Relaxed surfaces of Al6TeO12 (P-1)

Miller indices refer to the conventional cell with roughly a = 6.9 Å, b = 5.8 Å, c = 10.0 Å, alpha = 90.0°, beta = 107.8°, gamma = 77.8°. A slab's termination, or an adsorbate's site, needn't be the most stable one. Unless it was free, the lattice is the bulk crystal's, which may come from another functional.

A (101) slab (36 Al, 72 O and 6 Te atoms), relaxed in r2SCAN:
114
Lattice="5.8755 0 0 1.4702 13.6114 0 0 0 29.1677" pbc="T T F"
O 4.405 4.021 7.122
O 1.466 4.117 7.139
Al 5.871 4.042 7.921
Al 2.939 4.064 7.918
O 2.917 11.523 7.959
O 5.873 11.521 7.967
O 2.937 0.108 8.731
O 5.871 0.157 8.672
Al 1.511 1.2 8.977
Al 4.36 1.214 8.991
O 2.932 2.52 8.976
O 5.878 2.491 8.964
Te 1.459 11.819 9.046
Al 4.395 11.765 9.027
O 2.956 5.432 9.189
O 5.854 5.427 9.187
O 4.403 9.937 9.644
O 1.461 9.987 9.686
O 4.402 7.615 9.959
O 1.469 7.652 9.994
Al 2.927 8.877 10.046
Al 5.877 8.871 10.044
Al 1.466 5.802 10.384
Te 4.407 5.764 10.408
O 2.895 12.21 10.398
O 5.933 12.245 10.416
O 1.464 1.386 10.834
O 4.411 1.431 10.843
O 1.463 3.941 10.789
O 4.406 3.89 10.822
Al 2.879 2.8 10.898
Al 5.927 2.784 10.885
O 2.953 6.06 11.649
O 5.858 6.06 11.65
Al 2.935 13.384 11.723
Al 5.889 13.449 11.739
O 5.865 9.039 11.88
O 2.938 9.073 11.891
O 4.407 13.296 12.633
O 1.48 13.324 12.663
O 2.93 2.769 12.757
O 5.877 2.766 12.758
Al 1.464 8.886 12.786
Al 4.402 8.936 12.801
Al 2.997 6.02 13.518
Al 5.819 6.032 13.531
O 1.469 4.909 13.635
O 4.409 4.855 13.691
O 1.465 7.325 13.651
O 4.409 7.368 13.667
Te 1.464 3.023 13.948
O 1.434 10.259 13.943
Al 4.406 2.968 13.976
O 4.438 10.283 13.955
O 1.47 1.211 14.396
O 4.402 1.179 14.374
Al 0 0 14.584
Al 2.938 0 14.584
O 2.944 12.432 14.794
O 5.875 12.4 14.772
O 2.907 3.329 15.213
O 5.911 3.352 15.224
Al 2.94 10.644 15.191
Te 5.882 10.588 15.22
O 2.937 6.243 15.501
O 5.881 6.286 15.516
O 5.877 8.703 15.532
O 2.936 8.756 15.477
Al 1.527 7.579 15.636
Al 4.348 7.591 15.65
Al 2.944 4.676 16.367
Al 5.882 4.725 16.381
O 1.469 10.845 16.41
O 4.415 10.842 16.411
O 2.939 0.315 16.535
O 5.866 0.287 16.505
O 4.408 4.539 17.277
O 1.481 4.573 17.288
Al 1.457 0.162 17.428
Al 4.411 0.228 17.445
O 1.488 7.551 17.517
O 4.392 7.551 17.518
O 2.94 9.722 18.345
Al 1.418 10.827 18.282
Al 4.467 10.811 18.269
O 2.935 12.181 18.325
O 5.882 12.225 18.334
O 5.883 9.671 18.379
O 1.413 1.367 18.752
O 4.45 1.401 18.769
Te 2.938 7.847 18.76
Al 5.879 7.809 18.783
Al 1.468 4.74 19.123
Al 4.419 4.734 19.122
O 2.944 5.996 19.209
O 5.876 5.96 19.174
O 5.884 3.624 19.482
O 2.943 3.674 19.524
O 1.492 8.184 19.981
O 4.389 8.179 19.979
Al 2.951 1.846 20.141
Te 5.887 1.792 20.122
O 1.468 11.12 20.204
O 4.414 11.091 20.191
Al 2.986 12.397 20.177
Al 5.834 12.411 20.191
O 4.408 13.504 20.437
O 1.474 13.454 20.496
O 1.473 2.091 21.201
O 4.428 2.089 21.208
Al 4.407 9.548 21.25
Al 1.475 9.569 21.247
O 5.879 9.495 22.029
O 2.941 9.59 22.046
